Relaxed structures from a DFT study of interstitial H in a stack of amorphous SiO2 between TiN(001) electrodes with 1.7 more O per nm²

They can include metastable forms and reference structures, such as a clean host or a free molecule. Learned potentials proposed many of the starting structures, and made any amorphous part.

A periodic cell (HN65O92Si44Ti65), relaxed in r2SCAN:
267
Lattice="10.79 0 0 0 10.79 0 -0.142 -1.2255 29.3194" pbc="T T T"
N 3.213 2.695 0.05
N 4.883 5.163 0.04
N 2.373 6.892 0.028
Ti 4.406 7.323 0.033
N 3.978 9.332 0.036
N 1.529 0.205 0.108
Ti 3.604 0.567 0.072
N 5.725 1.035 0.114
Ti 7.816 1.393 0.113
N 9.907 1.863 0.102
Ti 9.559 3.962 0.075
N 0.757 4.351 0.056
N 6.565 7.707 0.113
N 10.673 8.52 0.135
N 8.23 10.179 0.053
Ti 1.174 2.284 0.188
Ti 2.798 4.755 0.152
N 9.012 6.038 0.156
Ti 8.623 8.123 0.209
Ti 10.268 10.606 0.216
N 3.646 0.617 2.139
N 7.787 1.467 2.147
N 5.32 3.117 2.119
N 9.438 3.943 2.144
N 2.814 4.779 2.136
Ti 4.919 5.18 2.126
N 6.96 5.596 2.117
N 4.456 7.255 2.13
Ti 4.021 9.334 2.148
N 6.119 9.753 2.143
Ti 1.582 0.147 2.202
Ti 5.714 1.04 2.153
Ti 9.857 1.897 2.205
N 1.164 2.281 2.159
Ti 3.288 2.69 2.155
Ti 0.703 4.396 2.189
Ti 9.023 5.986 2.194
N 0.319 6.434 2.157
Ti 2.395 6.903 2.166
Ti 6.505 7.655 2.184
N 8.619 8.094 2.189
Ti 10.75 8.481 2.219
N 1.977 8.921 2.175
Ti 8.181 10.188 2.197
N 10.275 10.583 2.194
Ti 7.364 3.534 2.272
Ti 3.658 0.621 4.226
Ti 2.812 4.773 4.25
N 1.574 0.196 4.296
N 5.707 1.029 4.273
Ti 7.777 1.423 4.298
N 9.868 1.865 4.317
Ti 1.171 2.277 4.311
N 3.231 2.691 4.264
Ti 5.276 3.116 4.323
N 7.379 3.533 4.286
Ti 9.469 3.953 4.261
N 0.738 4.362 4.296
N 4.884 5.187 4.264
Ti 6.939 5.614 4.254
N 9.032 6.011 4.305
Ti 0.327 6.432 4.304
N 2.387 6.854 4.286
Ti 4.46 7.258 4.279
N 6.534 7.678 4.294
Ti 8.616 8.089 4.316
N 10.703 8.486 4.303
N 4.051 9.337 4.287
Ti 6.136 9.737 4.294
N 8.198 10.154 4.3
Ti 10.269 10.557 4.298
Ti 1.977 8.918 4.372
N 10.278 -0.224 6.426
Ti 1.607 0.188 6.411
N 3.651 0.628 6.434
Ti 5.703 1.025 6.389
N 7.79 1.452 6.434
Ti 9.863 1.874 6.35
N 1.144 2.272 6.382
Ti 3.199 2.672 6.358
N 5.307 3.118 6.405
Ti 7.421 3.562 6.398
Ti 0.674 4.354 6.415
N 2.807 4.769 6.415
Ti 4.922 5.204 6.396
N 6.957 5.593 6.441
Ti 9.006 5.956 6.415
Ti 2.406 6.849 6.403
N 4.462 7.264 6.435
Ti 6.523 7.637 6.399
N 8.617 8.065 6.418
Ti 10.704 8.473 6.406
Ti 4.067 9.364 6.417
N 6.131 9.74 6.424
Ti 8.184 10.155 6.396
N 9.447 3.914 6.468
N 0.314 6.414 6.462
N 1.989 8.911 6.454
Ti 7.733 1.419 8.427
Ti 1.244 2.271 8.4
N 3.219 2.723 8.396
Ti 5.281 3.129 8.375
N 0.715 4.29 8.449
Ti 2.826 4.754 8.438
Ti 8.606 8.045 8.413
Ti 10.25 10.421 8.446
N 1.587 0.187 8.489
N 5.735 1.052 8.527
N 7.367 3.533 8.527
N 4.87 5.192 8.543
N 2.426 6.833 8.506
Ti 4.454 7.258 8.484
N 6.533 7.647 8.46
Ti 1.997 8.937 8.477
N 4.053 9.393 8.501
N 8.219 10.147 8.481
N 9.009 6.007 8.554
N 10.687 8.462 8.551
Ti 6.15 9.76 8.589
Ti 0.357 6.421 8.663
Ti 3.694 0.694 8.751
Ti 6.894 5.629 8.834
Ti 9.37 4.067 8.861
N 9.811 1.75 9.033
O 6.348 9.563 10.434
O 1.136 2.062 10.526
O 0.608 6.042 10.473
O 3.622 1.406 10.583
Si 10.416 1.42 10.611
O 10.488 -0.254 10.681
O 9.317 4.112 10.741
O 6.85 5.813 10.68
O 2.63 4.065 10.873
O 4.17 7.984 10.88
O 1.764 8.751 10.921
Si 2.584 2.422 11.266
Si 1.511 5.179 11.477
Si 5.443 8.885 11.527
Si 0.661 9.673 11.719
Si 2.842 7.835 11.834
O 8.548 7.509 11.861
O 9.837 1.982 12.002
Si 7.179 6.615 12.036
Si 9.859 3.626 12.19
O 2.447 6.315 12.158
O 0.558 4.268 12.408
O 6.085 7.725 12.429
O 1.415 0.011 12.529
O 4.909 10.057 12.494
O 10.7 8.67 12.686
O 2.483 2.252 12.881
Si 9.402 7.877 13.2
O 3.05 8.518 13.283
O 7.309 5.706 13.367
O 9.083 3.907 13.571
Si 2.015 0.927 13.723
Si 4.102 9.654 13.839
O 9.776 6.453 13.877
Si 8.634 5.323 14.231
O 8.639 8.805 14.275
O 3.289 0.157 14.356
O 0.873 1.119 14.833
O 5.117 9.053 14.91
O 8.389 5.343 15.82
Si 8.781 9.115 15.884
O 10.066 -0.672 16.07
Si 0.451 0.46 16.286
O 7.292 9.66 16.341
Si 5.708 9.179 16.421
H 2 3.989 16.512
O 0.042 5.582 16.567
O 9.153 7.736 16.642
O 1.885 0.028 16.923
Si 9.355 6.142 16.906
O 4.606 -0.634 17.139
O 5.687 7.714 17.112
O 10.557 1.595 17.179
Si 1.178 4.783 17.433
Si 3.102 -0.605 17.816
O 2.116 5.975 18.006
O 2.559 8.674 17.999
O 9.08 5.825 18.446
O 0.451 3.72 18.462
Si 10.561 2.26 18.66
Si 5.644 7.338 18.702
Si 2.59 7.283 18.841
O 6.392 5.915 18.914
O 3.342 0.281 19.162
O 9.021 2.266 19.188
O 4.148 7.102 19.226
O 6.268 8.682 19.403
O 6.897 0.573 19.706
O 0.606 1.281 19.655
O 6.696 3.227 19.866
Si 7.698 1.958 20.087
Si 9.301 6.053 20.056
O 1.652 7.453 20.122
Si 6.578 4.845 20.152
O 9.025 7.641 20.32
Si 6.391 -0.832 20.411
O -0.049 5.617 20.564
O 10.168 -0.827 20.747
O 2.366 4.81 20.697
O 8.049 5.223 20.749
Si 3.497 0.234 20.788
Si 0.519 0.31 20.957
O 5.252 5.053 21.048
O 4.896 -0.592 21.061
Si 1.51 6.203 21.21
O 2.009 -0.29 21.264
Si 9.083 8.89 21.325
O 7.591 9.551 21.445
O 3.677 1.622 21.636
O 8.183 1.737 21.644
Si 3.711 5.151 21.608
O 3.136 6.57 22.04
O -0.006 1.223 22.198
O 0.785 6.644 22.631
Si 9.344 1.675 22.77
O 3.723 4.037 22.801
O 9.567 8.416 22.808
Si 3.685 2.465 23.021
O 9.096 5.881 23.202
O 9.518 3.181 23.35
Si 10.233 7.036 23.364
O 7.09 4.09 23.695
O 5.107 2.17 23.829
Si 8.671 4.474 23.837
O 2.335 2.16 23.918
O 8.995 0.625 24.004
Si 6.097 3.174 24.606
O 10.659 7.255 24.936
O 3.864 0.138 25.095
O 1.753 9.235 25.059
Si 1.438 2.226 25.252
Si 9.682 0.272 25.442
O 0.301 1.088 25.435
O 9.031 4.695 25.408
O 0.677 3.616 25.549
O 5.125 4.17 25.464
O 4.118 8.248 25.536
O 6.286 6.612 25.588
O 7.082 2.439 25.683
Si 3.199 9.545 25.658
Si 0.506 8.456 25.784
O 10.094 9.559 25.911
Si 10.189 4.174 26.374
Si 5.784 5.273 26.407
Si 5.274 7.584 26.416
Si 3.717 0.94 26.535
O 2.483 1.988 26.503
O 8.607 0.656 26.633
Si 7.937 2.114 27.004
O 3.224 -0.543 27.23
O 9.368 2.984 27.232
O 4.631 6.207 27.235
O 1.181 7.979 27.201
O 4.963 1.585 27.263
O 6.86 4.64 27.388
O -0.057 5.239 27.425
O 5.971 8.609 27.396
N 7.355 2.14 28.667
Ti 1.686 7.735 28.971
Ti 5.095 1.846 29.139
Ti 6.82 4.495 29.261
Ti 0.173 5.245 29.256
Ti 6.047 8.538 29.273

A periodic cell (HN65O92Si44Ti65, net moment 1 μB), relaxed in r2SCAN:
267
Lattice="10.79 0 0 0 10.79 0 -0.142 -1.2255 29.3194" pbc="T T T"
N 3.228 2.687 0.043
N 4.897 5.16 0.032
N 2.389 6.879 0.027
Ti 4.426 7.307 0.046
N 3.999 9.325 0.038
N 1.544 0.205 0.108
Ti 3.622 0.559 0.088
N 5.737 1.024 0.111
Ti 7.822 1.379 0.122
N 9.922 1.855 0.098
Ti 9.575 3.952 0.088
N 0.77 4.342 0.056
N 9.027 6.027 0.145
N 6.577 7.696 0.104
N 10.68 8.512 0.131
N 8.242 10.172 0.052
Ti 1.192 2.275 0.194
Ti 2.813 4.756 0.155
Ti 8.639 8.115 0.209
Ti 10.283 10.598 0.218
N 3.659 0.614 2.144
N 5.333 3.113 2.114
N 9.451 3.938 2.147
N 2.827 4.775 2.136
Ti 4.932 5.178 2.128
N 6.974 5.592 2.118
N 4.47 7.251 2.132
Ti 4.037 9.329 2.149
N 6.132 9.748 2.141
Ti 1.593 0.148 2.201
Ti 5.726 1.035 2.156
N 7.799 1.462 2.15
Ti 9.869 1.891 2.203
N 1.177 2.278 2.162
Ti 3.303 2.688 2.151
Ti 0.715 4.389 2.188
Ti 9.036 5.982 2.19
N 0.331 6.429 2.153
Ti 2.408 6.896 2.164
Ti 6.521 7.649 2.18
N 8.631 8.089 2.188
Ti 10.756 8.476 2.215
N 1.988 8.917 2.153
Ti 8.194 10.183 2.197
N 10.287 10.578 2.194
Ti 7.376 3.531 2.268
Ti 3.667 0.621 4.229
N 1.585 0.195 4.292
N 5.719 1.028 4.27
Ti 7.788 1.424 4.296
N 9.88 1.865 4.315
Ti 1.182 2.277 4.308
N 3.241 2.692 4.261
Ti 5.288 3.114 4.309
N 7.39 3.533 4.283
Ti 9.48 3.953 4.259
N 0.749 4.362 4.293
Ti 2.823 4.773 4.251
N 4.894 5.187 4.259
Ti 6.952 5.613 4.254
N 9.044 6.011 4.301
Ti 0.337 6.432 4.298
N 2.398 6.853 4.28
Ti 4.471 7.259 4.276
N 6.546 7.679 4.289
Ti 8.628 8.088 4.311
N 10.714 8.487 4.298
N 4.062 9.337 4.282
Ti 6.148 9.739 4.289
N 8.209 10.153 4.297
Ti 10.281 10.557 4.297
Ti 1.986 8.918 4.358
Ti 9.873 1.877 6.348
N 10.288 -0.221 6.419
Ti 1.614 0.195 6.404
N 3.66 0.631 6.433
Ti 5.714 1.027 6.384
N 7.8 1.455 6.428
N 1.153 2.275 6.376
Ti 3.208 2.678 6.354
N 5.315 3.121 6.397
Ti 7.43 3.56 6.392
Ti 0.687 4.356 6.41
N 2.816 4.773 6.403
Ti 4.927 5.209 6.387
N 6.967 5.598 6.441
Ti 9.019 5.961 6.411
Ti 2.415 6.852 6.394
N 4.472 7.268 6.422
Ti 6.534 7.65 6.392
N 8.627 8.07 6.412
Ti 10.712 8.479 6.4
N 1.998 8.916 6.441
Ti 4.078 9.364 6.407
N 6.141 9.745 6.417
Ti 8.194 10.16 6.392
N 9.456 3.919 6.467
N 0.325 6.419 6.454
Ti 7.736 1.428 8.419
Ti 1.254 2.279 8.391
N 3.227 2.73 8.392
Ti 5.286 3.132 8.368
N 0.724 4.299 8.447
Ti 2.839 4.763 8.422
Ti 8.616 8.051 8.406
Ti 10.262 10.429 8.435
N 1.592 0.193 8.486
N 5.744 1.06 8.519
N 7.374 3.536 8.517
N 4.874 5.195 8.529
N 9.022 6.018 8.546
N 2.436 6.842 8.5
Ti 4.463 7.27 8.46
N 6.541 7.666 8.452
N 10.698 8.47 8.547
Ti 2.005 8.942 8.46
N 4.061 9.394 8.496
N 8.228 10.154 8.48
Ti 0.367 6.432 8.644
Ti 6.16 9.765 8.575
Ti 3.703 0.693 8.713
Ti 9.382 4.081 8.825
Ti 6.895 5.628 8.761
N 9.819 1.765 9.025
O 6.336 9.611 10.442
O 1.148 2.076 10.526
O 0.62 6.066 10.471
O 3.641 1.413 10.578
Si 10.422 1.448 10.597
O 6.815 5.828 10.628
O 10.491 -0.226 10.681
O 9.326 4.138 10.729
O 2.645 4.084 10.866
O 4.163 8.026 10.903
O 1.76 8.775 10.929
Si 2.607 2.439 11.237
Si 1.524 5.198 11.46
Si 5.439 8.924 11.529
Si 0.66 9.705 11.709
O 8.534 7.528 11.792
Si 2.831 7.853 11.833
O 9.853 2.007 12
Si 7.154 6.637 11.956
Si 9.877 3.653 12.161
O 2.456 6.33 12.164
O 0.574 4.293 12.407
O 6.096 7.759 12.419
O 4.913 10.073 12.538
O 1.399 0.028 12.559
O 10.683 8.707 12.674
O 2.514 2.275 12.864
Si 9.357 7.938 13.128
O 7.284 5.715 13.285
O 3.013 8.538 13.292
O 9.104 3.949 13.554
Si 2.026 0.971 13.706
Si 4.064 9.662 13.844
O 9.725 6.535 13.861
Si 8.605 5.368 14.142
O 8.565 8.92 14.155
O 3.27 0.175 14.379
O 0.897 1.226 14.83
O 5.033 9.029 14.953
O 8.32 5.415 15.734
Si 8.731 9.234 15.75
O 9.994 -0.532 15.974
Si 0.422 0.544 16.238
O 7.236 9.685 16.306
O 9.211 7.856 16.441
Si 5.662 9.173 16.43
Si 9.113 6.3 16.847
O 1.833 0.065 16.92
O 10.54 5.574 17.081
O 4.545 -0.687 17.207
O 10.535 1.651 17.185
O 5.695 7.714 17.161
Si 3.027 -0.555 17.84
O 2.397 8.757 18.113
O 8.407 6.317 18.294
O 1.886 6.077 18.356
Si 0.522 5.2 18.465
O 0.581 3.591 18.649
Si 10.547 2.187 18.704
Si 5.599 7.31 18.733
H 3.781 3.477 18.967
O 6.065 5.761 18.956
Si 2.529 7.421 19.003
O 3.293 0.347 19.177
O 8.998 2.267 19.224
O 4.092 7.233 19.277
O 6.31 8.575 19.507
O 0.548 1.132 19.642
O 6.907 0.513 19.733
O 10.454 5.692 19.761
Si 8.94 6.246 19.823
O 6.649 3.163 19.952
Si 7.689 1.905 20.136
Si 6.465 4.771 20.187
O 1.836 7.705 20.445
O 8.971 7.706 20.452
Si 6.373 9.912 20.456
O 7.934 5.289 20.66
Si 3.483 0.26 20.798
O 10.148 -0.847 20.918
O 2.462 5.167 20.946
O 4.855 -0.617 21.035
Si 0.512 0.286 21.025
O 2.015 -0.286 21.312
O 5.298 5.017 21.275
Si 9.021 8.925 21.488
Si 2.009 6.62 21.626
O 7.526 9.569 21.565
O 3.689 1.637 21.657
O 8.192 1.688 21.675
Si 3.826 5.164 21.894
O 0.02 1.282 22.201
O 0.705 6.652 22.526
O 3.43 6.658 22.488
Si 9.355 1.648 22.812
O 9.505 8.388 22.937
O 3.639 3.989 22.951
Si 3.685 2.39 23.103
O 9.139 5.816 23.173
O 9.507 3.152 23.378
Si 10.208 7.008 23.424
O 7.095 4.078 23.707
O 5.142 2.147 23.83
O 2.325 2.061 23.94
Si 8.674 4.444 23.884
O 9.036 0.553 23.995
Si 6.121 3.148 24.645
O -0.034 7.189 24.935
O 3.876 0.122 25.108
O 1.778 9.2 25.052
Si 1.437 2.168 25.292
O 9.065 4.707 25.423
Si 9.695 0.207 25.463
O 0.31 1.023 25.455
O 0.673 3.566 25.522
O 5.138 4.148 25.467
O 4.141 8.231 25.522
O 6.291 6.587 25.577
O 7.132 2.407 25.668
Si 3.22 9.524 25.679
Si 0.557 8.414 25.826
O 10.102 9.481 25.883
Si 10.215 4.148 26.396
Si 5.797 5.257 26.425
Si 5.292 7.569 26.423
O 2.493 1.957 26.521
O 8.616 0.611 26.622
Si 3.741 0.916 26.567
Si 7.96 2.078 27.02
O 3.237 -0.569 27.236
O 9.394 2.945 27.211
O 4.641 6.192 27.227
O 1.224 7.96 27.222
O 4.992 1.577 27.253
O 6.882 4.614 27.376
O -0.011 5.216 27.415
O 5.99 8.599 27.386
N 7.376 2.116 28.657
Ti 1.718 7.717 29.053
Ti 5.105 1.843 29.171
Ti 6.832 4.489 29.277
Ti 0.187 5.237 29.275
Ti 6.057 8.527 29.288

A periodic cell (HN65O92Si44Ti65), relaxed in HSE06:
267
Lattice="10.79 0 0 0 10.79 0 -0.142 -1.2255 29.3194" pbc="T T T"
N 3.219 2.685 0.048
Ti 6.981 5.772 0.018
Ti 0.326 6.473 0.034
Ti 6.227 9.738 0.035
N 1.532 0.207 0.143
N 5.74 1.026 0.144
N 9.925 1.858 0.147
Ti 9.601 3.916 0.134
N 0.766 4.332 0.093
N 4.884 5.164 0.068
N 2.378 6.896 0.052
Ti 4.375 7.315 0.097
N 6.58 7.702 0.133
N 3.973 9.32 0.068
N 8.246 10.182 0.067
Ti 3.626 0.549 0.154
Ti 7.778 1.36 0.169
Ti 1.22 2.285 0.243
Ti 2.802 4.75 0.208
N 9.011 6.03 0.169
N 10.676 8.519 0.165
Ti 8.644 8.146 0.252
Ti 10.266 10.608 0.282
N 5.327 3.117 2.138
N 6.971 5.598 2.123
N 4.469 7.247 2.148
Ti 1.615 0.137 2.227
N 3.658 0.621 2.163
Ti 5.694 1.028 2.179
N 7.788 1.465 2.174
Ti 9.866 1.914 2.249
N 1.173 2.281 2.184
Ti 3.306 2.697 2.161
N 9.437 3.94 2.153
Ti 0.683 4.395 2.221
N 2.821 4.778 2.16
Ti 4.95 5.186 2.155
Ti 9.012 5.968 2.216
N 0.319 6.428 2.164
Ti 2.414 6.909 2.195
Ti 6.503 7.636 2.21
N 8.629 8.092 2.21
Ti 10.768 8.474 2.249
N 1.976 8.92 2.166
Ti 4.02 9.333 2.177
N 6.124 9.749 2.156
Ti 8.182 10.195 2.218
N 10.281 10.584 2.221
Ti 7.371 3.535 2.292
Ti 3.674 0.635 4.199
Ti 9.494 3.946 4.242
Ti 2.818 4.751 4.238
N 4.885 5.192 4.249
Ti 6.944 5.628 4.243
N 1.576 0.2 4.297
N 5.711 1.027 4.269
Ti 7.77 1.403 4.317
N 9.876 1.868 4.318
Ti 1.216 2.279 4.342
N 3.234 2.686 4.27
Ti 5.247 3.127 4.311
N 7.385 3.538 4.29
N 0.745 4.363 4.305
N 9.046 6.016 4.3
Ti 0.337 6.45 4.278
N 2.385 6.866 4.286
Ti 4.444 7.252 4.273
N 6.537 7.684 4.29
Ti 8.629 8.122 4.337
N 10.711 8.49 4.297
N 4.054 9.341 4.287
Ti 6.177 9.729 4.276
N 8.204 10.161 4.309
Ti 10.245 10.544 4.281
Ti 1.963 8.942 4.393
Ti 9.847 1.89 6.325
Ti 3.192 2.663 6.35
N 10.274 -0.218 6.42
Ti 1.628 0.189 6.384
N 3.66 0.645 6.427
Ti 5.729 1.042 6.38
N 7.79 1.457 6.406
N 1.139 2.278 6.37
N 5.311 3.123 6.372
Ti 7.444 3.566 6.365
Ti 0.661 4.37 6.394
N 2.81 4.771 6.391
Ti 4.94 5.204 6.364
N 6.959 5.605 6.438
Ti 8.99 5.951 6.38
N 0.321 6.422 6.443
Ti 2.433 6.876 6.362
N 4.469 7.266 6.394
Ti 6.508 7.652 6.369
N 8.621 8.07 6.389
Ti 10.721 8.478 6.379
N 1.994 8.918 6.427
Ti 4.065 9.372 6.382
N 6.14 9.748 6.405
Ti 8.173 10.157 6.378
N 9.455 3.925 6.459
Ti 5.261 3.15 8.328
Ti 7.727 1.423 8.38
Ti 1.283 2.266 8.352
N 3.236 2.739 8.387
N 0.718 4.301 8.409
Ti 2.842 4.764 8.373
Ti 4.464 7.238 8.397
N 6.528 7.672 8.425
Ti 8.615 8.062 8.358
Ti 2 8.97 8.4
Ti 10.23 10.415 8.413
N 1.584 0.196 8.464
N 5.735 1.061 8.5
N 7.382 3.541 8.475
N 4.871 5.207 8.513
N 9.026 6.018 8.515
N 2.437 6.848 8.453
N 10.695 8.477 8.53
N 4.058 9.397 8.463
Ti 6.148 9.749 8.543
N 8.218 10.158 8.464
Ti 0.373 6.455 8.599
Ti 3.732 0.718 8.684
Ti 6.886 5.637 8.704
Ti 9.382 4.121 8.769
N 9.808 1.759 8.995
O 0.654 6.072 10.426
O 6.304 9.609 10.417
O 1.144 2.094 10.502
O 3.635 1.414 10.567
Si 10.417 1.466 10.555
O 6.82 5.837 10.595
O 10.488 -0.207 10.667
O 9.335 4.148 10.68
O 2.653 4.091 10.865
O 4.123 8.048 10.916
O 1.721 8.767 10.964
Si 2.605 2.446 11.204
Si 1.529 5.205 11.43
Si 5.416 8.925 11.503
Si 0.635 9.725 11.702
O 8.511 7.544 11.791
Si 2.802 7.856 11.842
Si 7.132 6.641 11.919
O 9.852 2.022 11.966
Si 9.882 3.666 12.101
O 2.437 6.333 12.18
O 0.567 4.313 12.38
O 6.075 7.757 12.393
O 4.916 10.07 12.539
O 1.385 0.032 12.565
O 10.628 8.774 12.693
O 2.512 2.282 12.842
Si 9.321 7.974 13.113
O 7.273 5.737 13.273
O 2.997 8.539 13.308
O 9.108 3.976 13.502
Si 2.031 0.985 13.676
Si 4.048 9.669 13.821
O 9.703 6.584 13.869
Si 8.609 5.383 14.087
O 8.524 8.947 14.157
O 3.265 0.185 14.371
O 0.916 1.238 14.83
O 5.006 9.044 14.957
O 8.374 5.401 15.704
Si 8.702 9.276 15.729
O 9.97 -0.501 15.977
Si 0.413 0.558 16.209
O 7.213 9.726 16.31
Si 5.647 9.203 16.408
O 9.164 7.902 16.452
Si 9.135 6.335 16.778
O 1.801 0.058 16.938
O 10.63 5.722 17.027
O 4.527 -0.677 17.214
O 10.544 1.675 17.167
O 5.688 7.748 17.163
Si 3.017 -0.532 17.829
O 2.394 8.757 18.116
O 8.451 6.25 18.239
Si 0.497 5.238 18.409
O 1.966 5.991 18.493
O 0.541 3.638 18.615
Si 10.53 2.203 18.676
Si 5.621 7.35 18.724
O 6.098 5.807 18.973
Si 2.564 7.448 19
O 3.289 0.353 19.179
O 8.987 2.283 19.195
O 4.111 7.215 19.28
O 6.295 8.612 19.511
O 0.552 1.192 19.638
O 6.891 0.556 19.745
O 10.496 5.766 19.726
Si 8.971 6.298 19.764
O 6.674 3.214 19.962
H 2.541 5.107 19.969
Si 7.7 1.932 20.139
Si 6.546 4.818 20.181
O 8.977 7.778 20.334
Si 6.376 -0.842 20.46
O 1.902 7.703 20.469
O 8.001 5.343 20.642
Si 3.485 0.281 20.802
O 10.166 -0.816 20.892
O 2.564 5.171 20.946
O 4.855 -0.6 21.035
Si 0.513 0.331 21.015
O 2.011 -0.262 21.293
O 5.387 5.097 21.296
Si 9.041 8.944 21.439
O 7.547 9.584 21.539
O 3.698 1.645 21.676
O 8.218 1.718 21.658
Si 2.032 6.696 21.694
Si 3.982 5.183 21.996
O 0.026 1.323 22.181
O 0.721 6.583 22.523
O 3.441 6.63 22.522
Si 9.365 1.667 22.82
O 9.544 8.344 22.848
O 3.651 3.98 22.926
Si 3.714 2.366 23.149
O 9.152 5.803 23.195
O 9.513 3.163 23.382
Si 10.21 6.992 23.442
O 7.114 4.082 23.746
O 5.178 2.176 23.832
Si 8.69 4.439 23.943
O 9.044 0.543 23.953
O 2.347 2.102 23.96
Si 6.147 3.155 24.707
O 0.013 7.208 24.908
O 3.884 0.141 25.146
O 1.822 9.184 25.06
Si 1.445 2.172 25.321
Si 9.712 0.207 25.434
O 0.321 1.024 25.377
O 0.68 3.564 25.543
O 5.144 4.166 25.473
O 9.104 4.712 25.458
O 4.182 8.246 25.532
O 6.287 6.582 25.618
O 7.157 2.404 25.697
Si 3.252 9.531 25.716
Si 0.587 8.427 25.843
O 10.123 9.479 25.806
O 2.476 1.931 26.543
Si 10.239 4.143 26.46
Si 5.785 5.259 26.479
Si 5.302 7.574 26.476
O 8.652 0.613 26.583
Si 3.743 0.912 26.63
Si 7.986 2.055 27.059
O 9.415 2.929 27.23
O 1.2 7.979 27.243
O 3.244 -0.58 27.259
O 4.983 1.598 27.288
O 4.627 6.199 27.251
O 6.857 4.596 27.413
O 5.993 8.597 27.433
O 0.013 5.204 27.463
N 7.407 2.059 28.67
Ti 1.696 7.716 29.105
Ti 5.067 1.861 29.238
